Relaxed structures: amorphous SiO2/HfO2 with an oxide layer of 75% Sn and 25% Dy

Each slab has the added oxide between SiO2 below and HfO2 above. Learned potentials melted, quenched and relaxed it. DFT then relaxed only its middle, for up to 12 steps.

A slab (Dy2Hf24O111Si24Sn6), relaxed in r2SCAN:
167
Lattice="10.5 0 0 0 10.5 0 0 0 29" pbc="T T F"
O 3.696 0.195 5.13
O 1.957 2.213 5.168
O 0.95 10.071 5.217
O 6.264 9.827 5.33
O 7.103 7.134 5.503
O 8.821 9.131 5.513
Si 2.177 0.62 5.59
O 6.562 4.452 5.598
O 9.173 5.46 5.594
O 1.336 4.87 5.684
O 0.394 7.495 5.845
O 3.919 3.954 5.942
Si 5.102 0.3 5.986
Si 2.313 3.588 6.034
Si 7.601 5.665 6.04
Si 7.304 8.705 5.958
Si 10.387 9.056 6.001
O 5.554 1.892 6.106
Si 0.138 5.901 6.195
Si 5.445 3.518 6.4
O 2.238 0.575 7.198
O 10.259 9.547 7.544
O 4.855 10.169 7.471
O 2.057 3.175 7.581
O 6.982 8.707 7.571
O 7.612 5.646 7.663
O 0.058 5.784 7.809
O 5.776 3.847 7.99
Si 1.889 1.726 8.266
Si 5.565 8.991 8.336
O 4.657 7.613 8.376
O 0.335 1.472 8.662
Si 6.919 4.729 8.794
Si 10.296 10.442 8.872
O 2.004 7.107 9.063
Si 0.826 5.963 9.216
O 2.997 1.562 9.43
O 7.96 3.638 9.405
O 8.735 10.411 9.4
Si 3.585 7.179 9.539
O 1.563 4.59 9.723
O 6.097 9.523 9.749
O 3.931 5.638 9.913
O 6.498 5.652 10.04
O 0.675 9.883 10.15
O 6.823 1.413 10.332
Si 7.371 10.377 10.282
O 10.264 6.258 10.41
Si 7.676 2.719 10.7
Si 2.814 4.829 10.729
O 3.779 8.136 10.809
Si 3.079 1.835 11.01
O 3.411 3.426 11.283
O 9.032 2.357 11.414
O 1.539 1.546 11.515
Si 6.737 5.321 11.617
O 6.66 3.613 11.698
Si 1.048 10.423 11.655
O 7.593 9.825 11.78
O 4.183 1.172 11.913
Si 9.86 5.77 11.906
O 8.277 5.602 11.967
O 2.333 5.657 12.011
O 2.321 9.649 12.236
Si 3.622 8.676 12.346
O 0.032 4.364 12.505
O 5.708 5.9 12.63
O 10.35 0.197 12.686
O 5.145 9.269 12.776
Sn 10.196 2.175 12.942
O 10.283 6.901 12.973
Dy 5.086 2.698 13.1
Si 6.663 9.855 13.115
O 3.417 7.641 13.537
Sn 1.8 4.681 13.619
O 6.605 0.902 13.664
O 1.228 2.772 14.144
O 3.615 4.147 14.184
O 7.248 8.719 14.152
Dy 5.362 7.298 14.324
Si 10.398 7.042 14.585
O 9.213 2.195 14.698
O 0.405 8.518 14.893
O 1.111 5.932 15.011
O 5.592 2.703 15.226
O 9.041 6.631 15.395
Sn 7.38 1.828 15.51
O 5.952 5.566 15.532
O 1.448 0.504 15.883
Hf 4.514 4.454 16.012
Sn 0.551 2.297 16.074
O 5.538 8.823 16.103
O 7.813 0.093 16.206
Hf 7.699 8.658 16.234
O 10.228 4.174 16.387
Sn 0.883 9.315 16.639
O 7.609 3.278 16.948
O 2.165 3.372 16.922
O 3.367 5.95 16.932
Hf 8.488 5.202 16.959
Hf 1.215 5.348 17.169
O 7.382 6.891 17.289
O 9.538 8.764 17.294
O 1.353 7.489 17.482
O 10.029 1.67 17.618
Hf 5.025 9.957 17.647
O 4.845 3.692 17.828
O 9.964 5.989 18.15
O 3.489 1.061 18.156
O 6.32 1.088 18.152
O 3.403 8.902 18.232
O 6.69 8.97 18.395
Hf 3.156 3.072 18.832
Hf 6.565 3.056 18.808
Hf 3.084 6.919 18.845
O 0.959 9.933 18.831
O 7.334 4.918 18.863
O 2.241 4.955 18.978
Hf 10.184 7.969 19.066
Sn 6.779 6.836 19.19
Hf 10.153 1.008 19.396
O 8.953 9.907 19.627
Hf 7.037 0.03 19.728
O 4.909 7.04 19.748
Hf 2.924 10.454 19.661
O 4.938 10.11 19.847
O 1.611 1.905 19.866
O 8.207 1.977 19.86
O 4.887 2.648 19.997
O 8.462 7.418 19.982
O 1.514 7.595 19.975
O 3.189 0.896 21.586
O 6.694 0.896 21.587
O 10.192 0.896 21.588
O 3.197 6.147 21.587
O 6.698 6.146 21.583
O 10.194 6.145 21.585
O 3.197 3.423 21.787
O 6.699 3.425 21.784
O 10.197 3.424 21.785
O 3.196 8.675 21.781
O 6.695 8.674 21.778
O 10.197 8.674 21.781
Hf 1.446 2.312 22.072
Hf 4.949 2.314 22.071
Hf 8.447 2.311 22.073
Hf 1.447 7.563 22.068
Hf 4.946 7.562 22.066
Hf 8.446 7.562 22.066
Hf 3.198 4.898 23.173
Hf 6.699 4.901 23.171
Hf 10.197 4.898 23.173
Hf 3.195 10.149 23.171
Hf 6.695 10.146 23.17
Hf 10.194 10.148 23.171
O 1.444 0.944 23.545
O 4.943 0.945 23.543
O 8.444 0.945 23.547
O 1.447 6.193 23.541
O 4.949 6.194 23.54
O 8.446 6.197 23.544
O 1.446 3.752 23.601
O 4.95 3.754 23.597
O 8.447 3.755 23.598
O 1.445 9.003 23.593
O 4.946 9.002 23.594
O 8.444 9.004 23.59

A slab (Dy2Hf24O111Si24Sn6), relaxed in r2SCAN:
167
Lattice="10.5 0 0 0 10.5 0 0 0 29" pbc="T T F"
O 8.274 3.358 5.018
O 6.327 1.685 5.099
O 5.627 4.313 5.334
O 10.084 5.055 5.427
O 4.597 10.316 5.46
O 1.891 0.118 5.558
Si 6.782 3.162 5.59
O 0.167 2.249 5.733
Si 9.652 3.538 5.874
O 1.067 7.062 5.88
O 9.02 7.674 5.9
O 9.786 10.264 5.859
Si 5.993 0.391 6.027
O 7.184 9.766 5.962
O 3.271 8.268 6.099
O 3.303 5.57 6.175
Si 10.114 6.482 6.238
Si 3.222 9.884 6.18
Si 0.534 0.724 6.262
Si 8.67 9.215 6.39
Si 4.653 4.762 6.599
Si 2.508 6.942 6.592
O 6.888 3.154 7.218
O 4.352 3.371 7.436
O 9.363 3.619 7.457
O 5.704 0.952 7.551
O 5.41 5.811 7.565
O 3.261 10.345 7.732
O 9.987 6.098 7.83
O 0.81 0.624 7.891
Si 5.638 2.513 8.024
O 8.748 9.251 8.012
O 2.224 7.022 8.184
Si 9.175 4.836 8.496
O 6.569 7.898 8.509
Si 2.168 0.381 8.781
O 7.698 5.417 8.76
Si 6.348 6.304 8.765
Si 7.73 8.891 9.235
O 2.749 4.705 9.323
O 2.763 1.903 9.381
O 5.902 2.326 9.571
Si 2.512 6.3 9.587
O 6.911 10.243 9.663
O 9.503 4.23 9.981
O 3.729 7.301 9.973
O 1.851 10.051 10.115
Si 2.941 3.32 10.209
O 5.774 5.829 10.246
Si 6.812 1.187 10.344
O 8.285 1.873 10.309
O 8.475 8.243 10.473
O 1.532 6.395 10.889
Si 8.606 3.307 10.998
O 4.384 3.632 10.981
Si 5.672 4.534 11.345
O 1.853 3.408 11.383
O 7.158 3.955 11.433
Sn 4.77 7.247 11.558
Si 2.079 9.969 11.742
O 6.169 1.141 11.816
O 6.106 8.506 11.955
O 3.664 9.838 12.024
O 1.285 8.607 12.213
O 9.427 2.977 12.333
Si 1.697 7.057 12.37
O 1.321 0.667 12.55
O 5.258 5.523 12.601
Sn 0.763 2.517 12.68
Dy 8.418 8.209 12.666
O 3.278 7.128 12.924
Sn 5.468 10.211 12.938
O 0.924 6.14 13.447
O 8.236 6.248 13.532
O 7.232 9.622 13.822
O 9.862 8.714 14.207
O 0.761 3.526 14.336
O 3.011 4.76 14.288
Si 1.418 4.989 14.529
Sn 4.279 6.185 14.614
O 6.662 4.355 14.769
Si 7.397 5.844 14.802
O 4.87 10.391 14.782
O 6.102 6.964 14.862
O 3.751 7.963 15.542
Dy 6.314 9.167 15.7
Sn 10.08 9.629 15.822
O 1.128 5.536 16.025
O 0.811 0.646 16.091
O 8.072 5.964 16.293
O 8.191 10.36 16.259
Hf 5.863 3.697 16.434
O 4.486 5.275 16.485
O 1.147 8.298 16.508
O 4.696 2.178 16.596
Si 2.741 8.521 16.629
O 3.038 9.913 17.443
O 6.983 2.528 17.802
Hf 0.953 6.322 17.778
O 2.944 7.47 17.948
O 6.133 10.303 17.868
Hf 0.945 0.956 18.007
O 9.669 7.46 18.007
O 9.894 10.028 17.974
Hf 8.081 0.761 18.051
Sn 4.426 0.884 18.069
O 9.76 2.084 18.079
O 6.3 4.898 18.084
O 6.23 7.475 18.059
O 2.696 1.951 18.24
Hf 8.109 6.132 18.304
O 10.057 5.002 18.429
Hf 4.543 6.047 18.418
O 2.444 5.082 18.628
Hf 9.809 8.743 19.548
Hf 6.236 8.84 19.535
Hf 2.913 3.426 19.603
Hf 9.657 3.416 19.591
Hf 6.42 3.473 19.599
Hf 2.764 8.798 19.63
O 8.001 9.914 19.601
O 1.215 10.062 19.604
O 4.426 9.957 19.669
O 4.705 2.127 19.85
O 4.624 4.618 19.83
O 8.032 4.696 19.837
O 1.051 7.45 19.942
O 1.021 2.589 20.037
O 4.515 7.414 20.05
O 8.048 7.435 20.019
O 8.04 2.121 20.077
O 2.807 3.336 21.694
O 6.308 3.34 21.695
O 9.799 3.34 21.696
O 2.807 8.585 21.689
O 6.308 8.588 21.691
O 9.798 8.589 21.69
O 2.81 0.81 21.885
O 6.312 0.812 21.89
O 9.809 0.813 21.888
O 2.809 6.059 21.887
O 6.309 6.061 21.891
O 9.808 6.062 21.889
Hf 1.06 1.925 22.177
Hf 4.56 1.925 22.176
Hf 8.059 1.93 22.179
Hf 1.06 7.173 22.172
Hf 4.561 7.174 22.174
Hf 8.059 7.179 22.176
Hf 2.81 4.588 23.277
Hf 6.31 4.589 23.28
Hf 9.808 4.59 23.28
Hf 2.81 9.838 23.272
Hf 6.31 9.839 23.276
Hf 9.809 9.84 23.275
O 1.058 3.294 23.648
O 4.559 3.294 23.65
O 1.057 8.544 23.642
O 4.559 8.543 23.645
O 1.061 0.485 23.701
O 4.559 0.484 23.702
O 8.061 0.487 23.703
O 8.057 3.296 23.658
O 1.06 5.736 23.702
O 4.559 5.736 23.704
O 8.061 5.738 23.705
O 8.058 8.545 23.652

A slab (Dy2Hf24O111Si24Sn6), relaxed in r2SCAN:
167
Lattice="10.5 0 0 0 10.5 0 0 0 30" pbc="T T F"
O 10.432 10.447 5.291
O 2.629 0.649 5.391
O 0.204 5.222 5.389
O 7.85 9.579 5.414
O 2.8 4.302 5.508
O 0.784 2.546 5.569
O 5.471 4.987 5.62
O 8.093 5.905 5.58
O 9.876 7.841 5.742
O 6.049 7.687 5.773
O 5.212 10.276 5.787
Si 1.084 0.961 5.872
Si 1.238 4.073 5.97
Si 9.383 9.387 5.984
O 4.524 2.376 6.104
Si 6.55 6.152 6.087
Si 9.622 6.257 6.089
Si 4.257 4.004 6.203
Si 6.425 9.243 6.171
Si 4.026 0.804 6.26
O 1.032 0.646 7.46
O 1.184 4.244 7.582
O 9.28 9.691 7.589
O 6.723 6.075 7.681
O 9.85 6.064 7.708
O 3.598 0.367 7.793
O 4.113 4.438 7.761
O 6.734 9.429 7.774
Si 8.024 10.09 8.537
Si 2.177 0.593 8.582
O 7.815 1.216 8.628
Si 0.467 5.274 8.602
O 5.628 2.714 8.907
O 1.47 6.602 8.918
O 2.146 9.488 9.075
Si 4.729 4.017 9.153
Si 6.442 6.345 9.249
Si 6.799 1.914 9.711
O 5.646 7.674 9.748
Si 1.792 8.022 9.719
O 1.929 1.636 9.755
O 7.905 6.089 9.796
O 5.531 5.169 9.873
O 10.235 4.938 10.037
O 8.451 9.365 9.965
O 3.469 3.699 10.058
O 0.492 8.503 10.541
O 3.069 7.537 10.622
O 6.141 0.767 10.653
O 7.559 2.885 10.722
Si 2.787 2.494 10.801
Si 8.996 5.701 10.888
Si 4.609 7.873 11.022
Si 9.489 8.677 11.065
O 4.522 9.45 11.41
O 3.807 1.536 11.614
O 9.212 7.154 11.565
Si 5.013 0.415 11.743
O 2.054 3.217 11.992
O 8.401 4.792 12.084
Si 7.438 3.474 12.241
O 5.147 7.072 12.288
O 9.472 9.61 12.383
O 5.934 4.02 12.599
O 10.112 3.035 12.653
Si 0.889 3.913 12.898
O 0.903 5.552 12.875
O 5.27 0.608 13.335
O 7.646 2.352 13.404
O 3.684 5.041 13.648
Sn 5.637 5.713 13.638
Dy 3.631 2.646 13.935
O 7.404 6.509 13.96
O 3.102 8.202 14.017
Si 9.565 9.558 14.014
Sn 2.321 6.404 14.052
O 1.564 3.426 14.321
O 0.268 0.05 14.54
Dy 9.6 2.125 14.524
O 9.869 8.042 14.507
O 8.285 10.435 14.529
O 2.802 0.812 14.934
Hf 6.668 1.116 14.937
Sn 9.069 6.272 14.895
Sn 3.952 9.703 14.968
O 9.76 4.426 15.247
O 5.364 2.687 15.267
O 5.324 5.583 15.632
O 5.701 10.036 15.698
O 1.469 6.079 15.774
O 7.926 2.156 16.228
Sn 1.114 4.144 16.193
O 0.448 2.169 16.339
Hf 1.19 0.345 16.394
O 3.048 3.454 16.512
Hf 4.998 4.052 16.727
O 8.668 6.457 16.786
O 3.026 9.463 16.768
O 10.097 9.9 17.179
O 4.707 1.986 18.036
O 6.654 4.335 18.04
O 6.968 0.587 18.217
Hf 7.914 2.536 18.192
O 1.27 4.199 18.221
Si 3.419 8.712 18.177
O 4.534 7.524 18.255
O 1.83 1.043 18.35
Sn 8.499 9.837 18.358
Hf 8.043 5.984 18.496
O 1.966 8.125 18.534
O 7.449 8.08 18.591
Hf 2.909 2.83 18.662
O 4.118 4.566 18.671
O 9.027 4.141 18.936
O 9.359 1.399 19
O 4.248 9.707 19.263
O 9.703 6.477 19.545
Hf 5.39 0.978 19.681
Hf 5.769 8.065 19.729
Hf 0.52 0.8 19.878
Hf 0.258 4.633 19.864
Hf 0.628 7.931 19.903
O 9.718 9.469 19.871
O 6.739 2.549 19.962
Hf 5.513 4.157 19.997
O 6.615 6.094 20.183
O 1.349 2.725 20.347
O 4.105 2.563 20.382
O 1.548 6.136 20.404
O 6.604 9.824 20.435
O 1.59 9.695 20.531
O 5.501 7.904 21.829
O 0.259 0.923 22.044
O 0.246 4.477 21.984
O 5.489 4.651 21.999
O 0.285 7.869 22.073
O 2.792 7.952 22.133
O 5.603 0.987 22.19
O 2.869 4.491 22.192
O 2.809 0.835 22.278
Hf 1.969 2.698 22.42
Hf 1.762 6.153 22.439
Hf 6.795 9.647 22.426
O 8.064 4.191 22.482
Hf 1.68 9.649 22.503
Hf 7.005 6.018 22.609
O 8.04 8.043 22.653
O 8.114 0.559 23.078
Hf 4.279 7.926 23.547
Hf 6.916 2.496 23.568
Hf 9.643 4.377 23.666
Hf 4.398 4.626 23.701
Hf 9.701 7.718 23.704
Hf 4.331 0.739 23.8
Hf 9.876 1.039 23.799
O 0.639 2.702 23.946
O 3.555 2.703 23.87
O 0.449 6.129 24.008
O 3.135 6.243 24.037
O 5.627 6.455 23.983
O 5.574 9.462 23.996
O 8.509 6.069 24.127
O 3.024 9.586 24.109
O 0.047 9.614 24.152
O 8.726 2.649 24.508
O 6.087 3.982 24.488
O 5.856 1.429 24.808

A slab (Dy2Hf24O111Si24Sn6), relaxed in r2SCAN:
167
Lattice="10.5 0 0 0 10.5 0 0 0 29" pbc="T T F"
O 8.019 7.15 5.064
O 6.321 9.27 5.169
O 5.318 6.712 5.315
O 8.17 0.663 5.519
O 4.869 4.063 5.456
Si 6.573 7.713 5.642
O 5.598 1.404 5.691
O 0.346 6.641 5.711
O 3.066 2.214 5.869
Si 6.651 0.181 5.956
O 2.818 5.676 5.962
O 0.367 1.914 6.107
Si 4.449 5.534 6.056
Si 9.285 6.987 6.102
Si 4.62 2.615 6.189
O 8.524 3.012 6.288
Si 9.27 1.555 6.384
O 1.88 10.378 6.434
Si 1.857 1.486 6.666
Si 1.638 6.504 6.713
O 9.398 8.479 6.754
O 8.886 5.684 6.984
O 2.342 7.92 7.032
O 6.735 7.722 7.261
Si 8.494 4.187 7.401
O 6.513 10.289 7.554
O 9.37 0.597 7.707
O 4.791 5.529 7.651
Si 1.972 9.331 7.667
O 4.869 2.918 7.79
Si 9.541 9.507 8.01
O 7.057 4.287 8.101
O 1.124 5.967 8.179
O 2.27 1.735 8.254
O 9.59 3.572 8.429
Si 5.484 4.293 8.446
Si 6.81 8.898 8.371
O 0.569 9.319 8.504
O 3.149 9.835 8.659
O 8.322 9.045 8.975
Si 2.993 0.788 9.36
O 5.764 8.8 9.548
O 4.556 0.816 9.774
Si 1.012 6.213 9.821
O 5.28 4.318 10.006
Si 9.966 3.669 10.054
O 0.72 4.668 10.283
O 2.35 6.929 10.443
O 10.241 7.062 10.395
Si 5.082 9.921 10.471
O 2.077 0.822 10.67
O 10.383 2.237 10.756
O 8.671 4.137 10.938
O 4.89 6.748 10.985
O 3.873 9.137 11.224
Si 5.119 5.213 11.326
O 6.226 0.112 11.411
Si 3.527 7.547 11.427
Si 1.156 1.673 11.678
O 4.578 2.335 11.799
O 9.083 9.098 11.778
Si 9.772 7.664 11.874
O 7.219 2.32 12.058
O 3.797 4.766 12.117
Si 7.743 3.898 12.243
O 6.473 4.955 12.223
Si 5.833 1.452 12.254
O 2.038 2.882 12.274
Dy 8.926 0.527 12.533
O 8.673 6.618 12.549
Si 3.545 3.268 12.653
O 0.531 0.819 12.871
O 0.534 7.738 12.87
O 3.271 7.367 13.01
O 5.895 8.291 13.12
O 5.599 0.897 13.721
O 8.375 3.866 13.707
Sn 7.243 7.072 13.769
O 0.875 5.029 14.011
Sn 1.743 6.811 14.12
O 3.955 3.183 14.174
O 8.838 0.408 14.612
Hf 4.984 9.25 14.66
O 3.38 0.019 14.988
O 6.894 5.75 15.224
Hf 4.537 1.688 15.381
O 1.798 8.317 15.428
O 7.186 8.265 15.421
Sn 7.796 4.002 15.636
Sn 1.279 4.166 15.731
Dy 1.099 10.351 15.691
O 4.529 7.768 15.845
O 2.311 2.45 15.956
O 6.223 2.82 16.003
O 2.438 5.822 15.982
O 5.923 10.453 15.968
O 9.803 3.578 16.1
Sn 7.923 10.081 16.134
O 9.77 9.166 16.476
Hf 6.172 7.134 17.066
Hf 2.658 7.564 17.169
O 4.385 1.617 17.424
O 8.374 1.064 17.524
O 0.743 1.219 17.616
O 5.823 5.25 17.591
O 8.176 6.446 17.569
O 7.858 3.667 17.741
O 0.715 6.832 17.776
O 1.166 3.913 17.92
O 1.923 9.356 17.891
Hf 2.663 2.393 18.042
Sn 9.47 7.895 18.003
O 7.436 9.015 18.011
Hf 9.7 2.669 18.053
Hf 5.88 2.897 18.196
O 4.414 7.332 18.198
O 3.923 3.788 18.648
Hf 7.96 0.092 19.284
Hf 7.817 5.238 19.291
Hf 0.762 5.46 19.299
Hf 4.62 5.598 19.318
Hf 0.934 10.496 19.254
O 9.645 4.121 19.448
O 9.758 9.345 19.351
O 6.452 1.41 19.518
O 2.616 6.241 19.64
O 2.416 1.368 19.713
O 9.677 1.36 19.725
O 6.222 4.09 19.791
O 9.605 6.639 19.762
O 6.365 6.689 19.772
O 0.937 0.179 21.4
O 4.447 0.18 21.401
O 7.942 0.182 21.4
O 0.942 5.428 21.405
O 4.437 5.43 21.408
O 7.947 5.432 21.407
O 0.946 2.708 21.588
O 4.44 2.708 21.593
O 7.943 2.708 21.594
O 0.943 7.954 21.598
O 4.442 7.956 21.596
O 7.94 7.957 21.596
Hf 2.692 1.59 21.879
Hf 6.192 1.591 21.882
Hf 9.694 1.588 21.88
Hf 2.692 6.837 21.89
Hf 6.191 6.84 21.887
Hf 9.691 6.838 21.89
Hf 0.945 4.172 22.986
Hf 4.441 4.173 22.988
Hf 7.945 4.173 22.987
Hf 0.942 9.423 22.985
Hf 4.443 9.425 22.984
Hf 7.942 9.428 22.985
O 2.69 0.214 23.347
O 6.194 0.22 23.356
O 9.691 0.218 23.355
O 2.692 3.02 23.413
O 6.192 3.026 23.41
O 9.696 3.023 23.407
O 2.688 5.464 23.364
O 6.192 5.466 23.358
O 9.697 5.466 23.364
O 2.694 8.274 23.416
O 6.19 8.277 23.413
O 9.69 8.276 23.413

A slab (Dy2Hf24O111Si24Sn6), relaxed in r2SCAN:
167
Lattice="10.5 0 0 0 10.5 0 0 0 30" pbc="T T F"
O 5.676 0.878 5.448
O 5.989 3.707 5.58
O 4.788 8.552 5.664
O 7.83 5.786 5.856
O 5.156 6.067 6.211
Si 5.959 2.256 6.33
O -0.001 6.681 6.303
O 2.629 6.923 6.343
Si 5.198 10.013 6.267
Si 6.423 5.077 6.356
Si 4.192 7.309 6.57
O 2.158 2.069 6.725
O 1.403 4.589 6.72
Si 8.938 6.659 6.711
O 8.448 8.192 6.704
O 8.978 0.225 6.939
O 3.774 10.405 6.936
O 7.445 2.252 6.954
Si 1.363 6.176 7.043
O 10.113 2.678 7.246
O 6.44 9.789 7.288
O 4.737 2.256 7.43
Si 1.163 3.161 7.406
Si 3.377 1.341 7.52
Si 8.029 9.513 7.496
Si 8.837 1.728 7.551
O 6.666 4.734 7.95
O 8.926 6.031 8.221
O 4.245 7.67 8.168
O 1.363 6.406 8.671
O 6.693 7.176 8.791
Si 7.486 5.762 8.905
O 2.813 1.052 9.018
O 1.645 3.34 8.962
O 8.263 9.516 9.107
O 8.643 1.626 9.158
Si 5.213 7.354 9.408
Si 2.17 2.186 9.974
Si 8.284 0.341 10.116
Si 1.237 6.755 10.239
O 7.571 4.976 10.253
O 4.992 6.004 10.357
O 4.937 8.568 10.458
O 10.195 7.222 10.629
O 2.468 7.735 10.583
O 0.971 1.467 10.718
O 6.898 0.783 10.889
O 3.236 2.834 10.969
O 9.391 0.133 11.292
O 1.198 5.69 11.55
Si 3.713 8.247 11.479
Si 7.727 4.616 11.782
Si 0.096 0.987 11.971
Si 5.091 5.831 11.991
Si 10.183 6.238 11.978
O 7.243 3.154 12.104
O 9.25 4.92 12.094
Si 6.611 1.663 12.239
O 3.215 9.469 12.353
Si 3.806 2.985 12.471
O 4.493 4.469 12.532
O 6.722 5.775 12.516
O 5.036 1.896 12.595
O 4.304 7.132 12.555
O 10.12 2.245 12.837
O 7.112 8.832 12.943
O 1.044 0.16 12.999
O 9.652 7.113 13.231
O 7.416 0.964 13.461
O 2.652 2.898 13.579
Si 2.142 9.634 13.568
Sn 7.825 7.322 14.011
O 1.331 8.335 14.062
Si 7.384 9.979 14.09
Sn 0.763 2.845 14.332
O 10.138 4.382 14.723
O 8.756 9.337 14.798
O 3.151 10 14.81
O 6.156 7.143 15.06
O 6.151 9.968 15.143
Sn 4.699 8.673 15.429
Sn 10.448 8.233 15.485
O 1.039 1.532 15.674
O 8.836 6.898 15.77
O 3.87 6.962 16.057
O 0.795 6.593 16.335
Sn 9.751 5.137 16.525
Dy 2.398 0.442 16.812
Dy 5.975 5.802 16.857
O 0.782 9.329 16.944
O 7.844 4.48 16.97
O 1.033 4.22 17.106
O 4.189 4.566 17.142
Hf 2.546 5.892 17.129
O 4.204 9.54 17.126
O 2.618 7.397 18.548
O 6.087 7.553 18.531
O 2.645 2.238 18.558
O 6.055 2.467 18.728
O 9.64 5.065 18.708
O 9.564 2.519 18.778
O 9.447 7.703 18.751
O 6.064 4.945 18.915
O 2.462 10.046 18.922
O 6.114 10.093 18.947
O 9.438 10.19 18.882
Sn 0.824 3.584 19.023
Hf 4.337 3.615 19.049
Hf 7.81 3.646 19.011
O 2.523 4.869 19.016
Hf 0.624 8.933 19.026
Hf 4.359 8.92 19.027
Hf 7.79 8.901 19.236
Hf 2.572 1.015 20.346
Hf 6.051 1.08 20.325
Hf 9.548 1.091 20.342
Hf 9.559 6.301 20.322
Hf 2.543 6.319 20.406
Hf 6.029 6.306 20.374
O 0.874 2.173 20.509
O 7.79 2.167 20.524
O 4.314 7.434 20.5
O 0.825 7.45 20.462
O 4.281 2.163 20.55
O 7.741 7.448 20.622
O 7.881 4.889 20.713
O 4.285 10.139 20.749
O 0.734 4.911 20.782
O 4.331 4.886 20.78
O 7.813 10.149 20.843
O 0.732 10.154 20.769
O 2.547 0.795 22.459
O 6.047 0.799 22.46
O 9.54 0.8 22.46
O 2.548 6.045 22.459
O 6.045 6.048 22.458
O 9.539 6.049 22.459
O 2.552 3.519 22.651
O 6.052 3.522 22.656
O 9.551 3.523 22.656
O 2.552 8.77 22.652
O 6.052 8.772 22.657
O 9.55 8.774 22.656
Hf 0.801 4.636 22.943
Hf 4.301 4.637 22.943
Hf 7.8 4.639 22.946
Hf 0.802 9.886 22.943
Hf 4.303 9.886 22.944
Hf 7.8 9.889 22.948
Hf 2.552 2.05 24.043
Hf 6.051 2.051 24.046
Hf 9.55 2.053 24.045
Hf 2.552 7.299 24.041
Hf 6.052 7.299 24.045
Hf 9.55 7.302 24.044
O 0.798 0.757 24.413
O 4.302 0.756 24.416
O 7.797 0.76 24.42
O 0.798 6.007 24.411
O 4.301 6.006 24.414
O 7.796 6.009 24.418
O 0.804 3.198 24.469
O 4.299 3.198 24.47
O 7.802 3.201 24.471
O 0.804 8.447 24.469
O 4.301 8.448 24.47
O 7.803 8.451 24.472
